Relaxed structures from a DFT study of these cases:
- tetrakis(dimethylamido)hafnium adsorbed on amorphous InGaZnO4 with 6.9 OH per nm²
- the reaction O-H* + Hf(NMe2)4 → O-Hf(NMe2)3* + HNMe2 (Hf(NMe2)4 = tetrakis(dimethylamido)hafnium) on amorphous InGaZnO4 with 6.9 OH per nm²
- the reaction Hf(NMe2)4 → Hf(NMe2)3* + NMe2* (Hf(NMe2)4 = tetrakis(dimethylamido)hafnium) on amorphous InGaZnO4 with 6.9 OH per nm²

They can include metastable forms and reference structures, such as a clean host or a free molecule. Learned potentials proposed many of the starting structures, and made any amorphous part.

A slab (C6Ga12H31HfIn12N3O55Zn12), relaxed in r2SCAN+rVV10 with the first 49 atoms held:
132
Lattice="10.829 0 0 0.3179 10.7511 0 0 0 35" pbc="T T F"
H 6.159 1.301 6.038
H 9.985 6.903 6
O 6.706 1.677 6.732
H 1.832 8.44 6.737
O 10.09 6.826 6.95
O 8.868 9.608 7.05
H 6.772 5.285 7.134
O 2.513 8.651 7.381
H 3.297 10.146 7.561
Zn 3.717 7.121 7.902
Zn 6.086 3.032 8.03
O 6.423 4.947 7.963
O 2.601 5.678 8.016
In 7.698 0.346 8.124
Zn 0.766 6.134 8.088
Ga 9.493 8.29 8.071
O 3.888 10.652 8.162
O 5.386 7.717 8.442
O 4.489 2.702 9.114
O 0.259 7.92 9.051
O 1.716 3.176 9.243
Zn 1.709 9.127 9.236
Ga 4.83 9.322 9.173
O 7.258 2.042 9.269
In 2.622 1.39 9.402
H 9.552 5.044 9.396
O 10.501 5.272 9.447
O 8.415 7.617 9.45
O 6.345 10.305 9.376
In 3.377 4.463 9.578
In 6.727 6.307 9.645
O 9.246 10.39 9.787
O 0.994 0.127 9.881
O 3.435 8.628 10.243
In 5.629 1.426 10.6
O 8.09 4.944 10.619
O 4.987 5.459 10.582
Ga 10.218 0.599 10.681
O 9.913 2.411 10.734
Zn 8.079 2.971 10.749
In 10.23 7.105 10.838
In 7.68 9.351 10.783
In 0.573 3.853 10.89
O 3.678 0.929 11.12
O 2.184 5.177 11.183
Zn 4.381 7.154 11.381
O 6.286 7.765 11.385
O 6.467 2.804 11.964
Zn 2.419 8.978 11.968
O 0.576 8.552 11.749
O 6.598 0.092 11.984
O 10.423 5.559 12.217
O 1.502 2.363 12.299
Zn 5.683 4.586 12.295
Ga 8.69 5.012 12.42
O 8.782 8.313 12.4
O 9.987 0.346 12.547
Ga 2.903 1.228 12.824
O 3.263 7.343 12.888
Ga 10.295 9.325 13.003
O 8.916 3.333 13.15
Ga 7.133 7.582 13.123
O 7.185 5.741 13.208
In 2.255 5.428 13.274
O 2.981 10.185 13.304
In 6.484 1.271 13.618
In 10.706 2.129 13.64
O 4.221 4.645 13.629
O 4.378 1.692 13.892
Zn 4.041 8.604 14.148
O 5.934 8.589 14.088
O 0.921 4.091 14.596
H 1.018 7.545 14.562
O 0.28 9.101 14.608
Ga 4.672 3.295 14.757
O 1.341 6.642 14.795
O 1.458 1.298 14.859
Ga 8.316 3.471 14.916
O 6.528 3.015 14.964
Zn 1.862 10.184 15.006
O 7.189 0.119 15.221
O 8.23 7.972 15.282
O 9.476 2.137 15.442
O 9.08 5.027 15.467
Ga 6.859 9.199 15.571
Ga 10.98 5.499 15.719
O 3.151 8.956 15.868
H 2.705 8.144 16.142
Zn 10.054 8.594 16.096
In 1.488 2.777 16.275
O 3.644 3.272 16.319
Ga 8.375 6.463 16.397
Zn 8.458 0.867 16.472
H 3.738 4.073 16.85
O 10.16 6.837 16.861
H 5.055 9.041 17.033
O 1.166 4.721 17.141
O 6.008 8.909 17.143
O 9.88 10.128 17.229
O 6.957 6.14 17.427
H 6.469 6.977 17.517
H 6.908 3.279 17.681
H 8.632 3.673 17.728
O 0.778 1.843 17.938
H 0.819 4.846 18.029
H 9.78 9.824 18.149
C 7.84 3.113 18.235
N 8.188 1.685 18.295
H 6.156 1.097 18.539
H 1.589 9.634 18.773
C 7.131 0.964 19.024
H 7.649 10.641 19.044
Hf 10.209 1.295 19.077
H 7.715 3.54 19.236
H 10.262 4.242 19.289
H 0.573 8.272 19.278
C 0.977 9.247 19.591
N 10.743 10.188 19.916
H 7.043 1.33 20.057
C 10.412 4.028 20.352
H 1.635 9.073 20.453
N 10.229 2.616 20.625
H 0.586 4.38 20.638
H 9.434 8.746 20.75
H 9.678 4.643 20.892
C 9.908 9.706 21.001
H 9.106 10.417 21.225
H 10.485 9.556 21.925
C 10.271 2.356 22.048
H 10.18 1.289 22.254
H 0.39 2.698 22.491
H 9.46 2.876 22.579

A slab (C6Ga12H31HfIn12N3O55Zn12), relaxed in r2SCAN+rVV10 with the first 49 atoms held:
132
Lattice="10.829 0 0 0.3179 10.7511 0 0 0 35" pbc="T T F"
H 6.159 1.301 6.038
H 9.985 6.903 6
O 6.706 1.677 6.732
H 1.832 8.44 6.737
O 10.09 6.826 6.95
O 8.868 9.608 7.05
H 6.772 5.285 7.134
O 2.513 8.651 7.381
H 3.297 10.146 7.561
Zn 3.717 7.121 7.902
Zn 6.086 3.032 8.03
O 6.423 4.947 7.963
O 2.601 5.678 8.016
In 7.698 0.346 8.124
Zn 0.766 6.134 8.088
Ga 9.493 8.29 8.071
O 3.888 10.652 8.162
O 5.386 7.717 8.442
O 4.489 2.702 9.114
O 0.259 7.92 9.051
O 1.716 3.176 9.243
Zn 1.709 9.127 9.236
Ga 4.83 9.322 9.173
O 7.258 2.042 9.269
In 2.622 1.39 9.402
H 9.552 5.044 9.396
O 10.501 5.272 9.447
O 8.415 7.617 9.45
O 6.345 10.305 9.376
In 3.377 4.463 9.578
In 6.727 6.307 9.645
O 9.246 10.39 9.787
O 0.994 0.127 9.881
O 3.435 8.628 10.243
In 5.629 1.426 10.6
O 8.09 4.944 10.619
O 4.987 5.459 10.582
Ga 10.218 0.599 10.681
O 9.913 2.411 10.734
Zn 8.079 2.971 10.749
In 10.23 7.105 10.838
In 7.68 9.351 10.783
In 0.573 3.853 10.89
O 3.678 0.929 11.12
O 2.184 5.177 11.183
Zn 4.381 7.154 11.381
O 6.286 7.765 11.385
O 6.467 2.804 11.964
Zn 2.419 8.978 11.968
O 0.577 8.54 11.771
O 6.599 0.089 11.984
O 10.423 5.558 12.219
O 1.501 2.364 12.26
Zn 5.687 4.588 12.287
Ga 8.693 5.007 12.422
O 8.783 8.313 12.406
O 9.986 0.336 12.545
Ga 2.894 1.23 12.842
O 3.264 7.336 12.89
Ga 10.299 9.318 13.023
Ga 7.135 7.575 13.11
O 8.92 3.325 13.151
O 7.189 5.737 13.207
In 2.265 5.425 13.276
O 3.024 10.166 13.294
In 6.483 1.274 13.611
In 10.71 2.125 13.603
O 4.24 4.655 13.632
O 4.388 1.707 13.892
Zn 4.057 8.589 14.146
O 5.951 8.564 14.103
O 0.954 4.089 14.588
H 1.049 7.526 14.612
O 0.289 9.13 14.637
O 1.523 1.299 14.739
Ga 4.702 3.307 14.755
O 1.369 6.624 14.838
Ga 8.342 3.464 14.924
O 6.554 3.007 14.974
Zn 1.899 10.187 14.997
O 7.189 0.118 15.21
O 8.269 7.996 15.314
O 9.517 2.129 15.444
O 9.094 5.036 15.441
Ga 6.875 9.193 15.577
Ga 10.986 5.47 15.733
O 3.18 8.968 15.869
Zn 10.086 8.601 16.13
In 1.537 2.728 16.218
H 2.741 8.164 16.172
O 3.665 3.286 16.312
Zn 8.433 0.881 16.449
Ga 8.396 6.465 16.394
H 3.778 4.064 16.87
O 10.18 6.83 16.865
H 5.095 9.079 17.075
O 1.019 4.573 17.183
O 6.045 8.918 17.161
O 9.836 10.125 17.313
O 6.958 6.127 17.392
H 6.479 6.968 17.502
H 7.103 3.379 17.632
O 0.991 1.513 17.757
H 8.853 3.659 17.756
H 0.605 4.645 18.049
H 9.506 9.746 18.145
C 8.003 3.149 18.217
N 8.256 1.701 18.283
H 6.183 1.233 18.441
H 1.202 9.191 18.581
Hf 10.339 1.149 18.875
C 7.128 1.046 18.966
H 7.583 10.714 19.004
H 7.86 3.581 19.213
H 0.275 8.091 19.611
C 0.811 9.051 19.593
H 1.673 3.238 19.682
H 7.011 1.416 19.994
N 10.78 10.162 19.969
N 10.576 2.638 20.251
H 1.673 8.962 20.271
C 0.921 3.467 20.437
H 0.673 4.541 20.38
H 8.691 2.308 21.134
C 9.592 2.911 21.278
H 9.28 3.966 21.272
C 10.357 10.05 21.35
H 1.377 3.308 21.426
H 9.798 9.119 21.523
H 9.384 0.129 21.627
H 0.381 10.054 22.045
H 9.979 2.691 22.285

A slab (Ga12H14In12O55Zn12), relaxed in r2SCAN+rVV10 with the first 49 atoms held:
105
Lattice="10.829 0 0 0.3179 10.7511 0 0 0 35" pbc="T T F"
H 6.159 1.301 6.038
H 9.985 6.903 6
O 6.706 1.677 6.732
H 1.832 8.44 6.737
O 10.09 6.826 6.95
O 8.868 9.608 7.05
H 6.772 5.285 7.134
O 2.513 8.651 7.381
H 3.297 10.146 7.561
Zn 3.717 7.121 7.902
Zn 6.086 3.032 8.03
O 6.423 4.947 7.963
O 2.601 5.678 8.016
In 7.698 0.346 8.124
Zn 0.766 6.134 8.088
Ga 9.493 8.29 8.071
O 3.888 10.652 8.162
O 5.386 7.717 8.442
O 4.489 2.702 9.114
O 0.259 7.92 9.051
O 1.716 3.176 9.243
Zn 1.709 9.127 9.236
Ga 4.83 9.322 9.173
O 7.258 2.042 9.269
In 2.622 1.39 9.402
H 9.552 5.044 9.396
O 10.501 5.272 9.447
O 8.415 7.617 9.45
O 6.345 10.305 9.376
In 3.377 4.463 9.578
In 6.727 6.307 9.645
O 9.246 10.39 9.787
O 0.994 0.127 9.881
O 3.435 8.628 10.243
In 5.629 1.426 10.6
O 8.09 4.944 10.619
O 4.987 5.459 10.582
Ga 10.218 0.599 10.681
O 9.913 2.411 10.734
Zn 8.079 2.971 10.749
In 10.23 7.105 10.838
In 7.68 9.351 10.783
In 0.573 3.853 10.89
O 3.678 0.929 11.12
O 2.184 5.177 11.183
Zn 4.381 7.154 11.381
O 6.286 7.765 11.385
O 6.467 2.804 11.964
Zn 2.419 8.978 11.968
O 0.566 8.504 11.88
O 6.586 0.078 11.97
O 1.539 2.36 12.115
O 10.4 5.537 12.212
Zn 5.675 4.577 12.291
Ga 8.678 4.978 12.435
O 8.77 8.32 12.437
O 9.962 0.343 12.521
Ga 2.893 1.193 12.862
O 3.295 7.317 12.902
Ga 7.122 7.545 13.086
Ga 10.279 9.337 13.08
O 8.907 3.297 13.193
O 7.184 5.717 13.214
In 2.3 5.431 13.278
O 3.044 10.109 13.326
In 10.752 2.177 13.442
In 6.533 1.259 13.597
O 4.258 4.608 13.656
O 4.445 1.652 13.881
Zn 4.096 8.612 14.147
O 5.998 8.49 14.177
O 1.632 1.34 14.452
O 0.959 4.067 14.526
Ga 4.731 3.244 14.761
O 1.32 6.592 14.83
O 10.81 9.622 14.824
O 6.597 2.937 15.012
Ga 8.397 3.349 14.997
O 7.422 0.038 15.063
Zn 1.893 10.297 15.182
H 1.856 7.278 15.283
O 9.736 2.107 15.438
O 8.365 7.918 15.438
O 9.111 4.926 15.544
Ga 7.019 9.178 15.559
Zn 9.225 0.305 15.727
Ga 0.196 5.356 15.746
O 2.912 8.689 15.732
In 1.499 2.567 16.089
Zn 10.268 8.414 16.224
O 3.618 3.182 16.272
Ga 8.458 6.384 16.486
H 3.389 8.762 16.566
H 3.707 3.936 16.865
O 10.281 6.675 16.942
O 1.415 0.68 17.009
O 6.036 9.07 17.084
O 0.961 4.286 17.184
O 9.956 10.035 17.344
H 0.64 0.431 17.532
O 7.049 6.085 17.538
H 5.941 9.911 17.539
H 6.569 6.914 17.667
H 0.485 4.334 18.018
H 9.306 9.963 18.048

A slab (C8Ga12H38HfIn12N4O55Zn12), relaxed in r2SCAN+rVV10 with the first 49 atoms held:
142
Lattice="10.829 0 0 0.3179 10.7511 0 0 0 35" pbc="T T F"
H 6.159 1.301 6.038
H 9.985 6.903 6
O 6.706 1.677 6.732
H 1.831 8.44 6.737
O 10.09 6.826 6.95
O 8.868 9.608 7.05
H 6.772 5.285 7.134
O 2.513 8.651 7.381
H 3.297 10.146 7.561
Zn 3.717 7.121 7.902
Zn 6.086 3.032 8.03
O 6.423 4.947 7.963
O 2.601 5.678 8.016
In 7.698 0.346 8.124
Zn 0.766 6.134 8.088
Ga 9.493 8.29 8.071
O 3.888 10.652 8.162
O 5.386 7.717 8.442
O 4.489 2.702 9.114
O 0.259 7.92 9.051
O 1.716 3.176 9.243
Zn 1.709 9.127 9.236
Ga 4.83 9.322 9.173
O 7.258 2.042 9.269
In 2.622 1.39 9.402
H 9.552 5.044 9.396
O 10.501 5.272 9.447
O 6.345 10.305 9.376
O 8.415 7.617 9.45
In 3.377 4.463 9.578
In 6.727 6.307 9.645
O 9.246 10.389 9.787
O 0.994 0.127 9.881
O 3.435 8.629 10.243
In 5.629 1.426 10.6
O 8.09 4.944 10.619
O 4.987 5.459 10.582
Ga 10.218 0.599 10.681
O 9.913 2.411 10.734
Zn 8.079 2.971 10.749
In 10.23 7.105 10.838
In 7.68 9.351 10.783
In 0.573 3.853 10.89
O 3.678 0.929 11.12
O 2.184 5.177 11.183
Zn 4.381 7.154 11.381
O 6.287 7.765 11.385
O 6.467 2.804 11.964
Zn 2.419 8.977 11.968
O 0.553 8.515 11.886
O 6.563 0.06 11.978
O 1.538 2.332 12.103
O 10.394 5.541 12.198
Zn 5.671 4.562 12.284
Ga 8.678 4.987 12.43
O 9.965 0.334 12.531
O 8.751 8.319 12.492
Ga 2.889 1.198 12.881
O 3.322 7.331 12.909
Ga 7.089 7.543 13.053
Ga 10.285 9.332 13.121
O 8.911 3.309 13.181
O 7.177 5.718 13.208
In 2.329 5.428 13.258
O 3.035 10.12 13.324
In 10.756 2.176 13.438
In 6.525 1.23 13.614
O 4.294 4.637 13.682
O 4.442 1.673 13.9
Zn 4.088 8.641 14.169
O 6.008 8.355 14.271
O 0.95 4.073 14.424
O 1.611 1.356 14.496
O 1.225 6.623 14.656
Ga 4.755 3.263 14.795
O 10.736 9.563 14.897
O 6.621 2.886 15.013
Ga 8.402 3.396 14.977
O 7.739 10.692 15.035
H 1.697 7.315 15.154
Zn 1.842 10.32 15.248
O 9.704 2.127 15.435
H 5.888 5.987 15.404
O 9.067 5.054 15.463
Ga 10.985 5.36 15.617
Zn 9.201 0.312 15.721
Ga 6.913 9.176 15.675
O 2.916 8.743 15.754
In 1.406 2.636 16.12
O 8.212 7.916 16.059
O 3.588 3.272 16.276
O 6.193 5.656 16.259
Zn 10.119 8.412 16.414
Ga 7.947 6.148 16.504
H 3.499 8.918 16.507
H 3.691 4.12 16.726
O 5.627 9.47 16.931
O 1.387 0.725 17.039
H 2.682 6.179 17
O 10.698 6.716 16.982
O 0.614 4.262 17.135
H 5.53 10.409 17.115
O 9.903 10.127 17.408
H 0.628 0.493 17.591
H 8.188 3.549 17.911
H 4.168 5.88 17.948
C 3.126 6.222 17.995
H 9.211 10.117 18.075
H 6.659 4.342 18.331
N 8.376 5.617 18.342
H 3.133 7.265 18.307
H 10.192 2.475 18.362
C 7.73 4.303 18.557
H 1.192 8.33 18.629
H 2.352 4.462 18.656
Hf 10.732 5.545 18.691
N 2.313 5.437 18.943
H 6.645 6.693 18.987
H 8.183 7.575 19.121
C 7.712 6.597 19.228
C 10.314 2.502 19.446
H 7.872 3.979 19.592
C 0.803 8.365 19.648
H 0.313 1.824 19.711
H 11.024 9.279 19.729
H 9.401 2.076 19.896
N 10.564 3.852 19.911
N 10.852 7.182 19.952
H 3.922 5.294 20.33
C 2.853 5.532 20.305
H 7.793 6.288 20.275
H 1.655 8.494 20.337
H 2.71 6.546 20.676
H 2.317 4.843 20.954
C 10.258 7.31 21.264
H 9.623 8.208 21.331
C 10.672 3.84 21.357
H 9.63 6.451 21.508
H 0.608 3.122 21.695
H 10.948 4.82 21.748
H 9.728 3.539 21.842
H 11.019 7.4 22.058

A slab (Ga12H14In12O55Zn12), relaxed in r2SCAN+rVV10 with the first 49 atoms held:
105
Lattice="10.829 0 0 0.3179 10.7511 0 0 0 35" pbc="T T F"
H 6.159 1.301 6.038
H 9.985 6.903 6
O 6.706 1.677 6.732
H 1.831 8.44 6.737
O 10.09 6.826 6.95
O 8.868 9.608 7.05
H 6.772 5.285 7.134
O 2.513 8.651 7.381
H 3.297 10.146 7.561
Zn 3.717 7.121 7.902
Zn 6.086 3.032 8.03
O 6.423 4.947 7.963
O 2.601 5.678 8.016
In 7.698 0.346 8.124
Zn 0.766 6.134 8.088
Ga 9.493 8.29 8.071
O 3.888 10.652 8.162
O 5.386 7.717 8.442
O 4.489 2.702 9.114
O 0.259 7.92 9.051
O 1.716 3.176 9.243
Zn 1.709 9.127 9.236
Ga 4.83 9.322 9.173
O 7.258 2.042 9.269
In 2.622 1.39 9.402
H 9.552 5.044 9.396
O 10.501 5.272 9.447
O 6.345 10.305 9.376
O 8.415 7.617 9.45
In 3.377 4.463 9.578
In 6.727 6.307 9.645
O 9.246 10.389 9.787
O 0.994 0.127 9.881
O 3.435 8.629 10.243
In 5.629 1.426 10.6
O 8.09 4.944 10.619
O 4.987 5.459 10.582
Ga 10.218 0.599 10.681
O 9.913 2.411 10.734
Zn 8.079 2.971 10.749
In 10.23 7.105 10.838
In 7.68 9.351 10.783
In 0.573 3.853 10.89
O 3.678 0.929 11.12
O 2.184 5.177 11.183
Zn 4.381 7.154 11.381
O 6.287 7.765 11.385
O 6.467 2.804 11.964
Zn 2.419 8.977 11.968
O 0.567 8.504 11.879
O 6.586 0.078 11.97
O 1.539 2.36 12.115
O 10.4 5.538 12.213
Zn 5.674 4.577 12.29
Ga 8.678 4.978 12.436
O 8.771 8.32 12.433
O 9.962 0.344 12.521
Ga 2.892 1.192 12.862
O 3.295 7.317 12.902
Ga 7.125 7.546 13.088
Ga 10.279 9.337 13.077
O 8.906 3.297 13.193
O 7.184 5.717 13.213
In 2.3 5.43 13.278
O 3.045 10.108 13.326
In 10.752 2.179 13.44
In 6.53 1.257 13.597
O 4.257 4.606 13.655
O 4.443 1.651 13.881
Zn 4.096 8.61 14.147
O 5.998 8.492 14.177
O 1.632 1.34 14.45
O 0.955 4.065 14.526
Ga 4.729 3.243 14.761
O 1.325 6.587 14.835
O 10.812 9.621 14.82
O 6.595 2.934 15.013
Ga 8.395 3.345 14.997
O 7.421 0.037 15.064
Zn 1.894 10.297 15.182
H 1.86 7.276 15.285
O 9.736 2.104 15.437
O 8.369 7.912 15.415
O 9.109 4.919 15.551
Ga 7.025 9.173 15.556
Zn 9.226 0.303 15.721
Ga 0.196 5.353 15.748
O 2.911 8.687 15.731
In 1.495 2.563 16.089
Zn 10.272 8.409 16.216
O 3.615 3.18 16.271
Ga 8.455 6.384 16.478
H 3.384 8.757 16.568
H 3.7 3.936 16.863
O 10.278 6.675 16.937
O 1.412 0.674 17.007
O 6.066 9.049 17.094
O 0.959 4.281 17.185
O 9.96 10.031 17.337
H 0.631 0.42 17.517
O 7.046 6.107 17.535
H 5.981 9.882 17.565
H 6.58 6.945 17.661
H 0.484 4.326 18.02
H 9.319 9.96 18.049
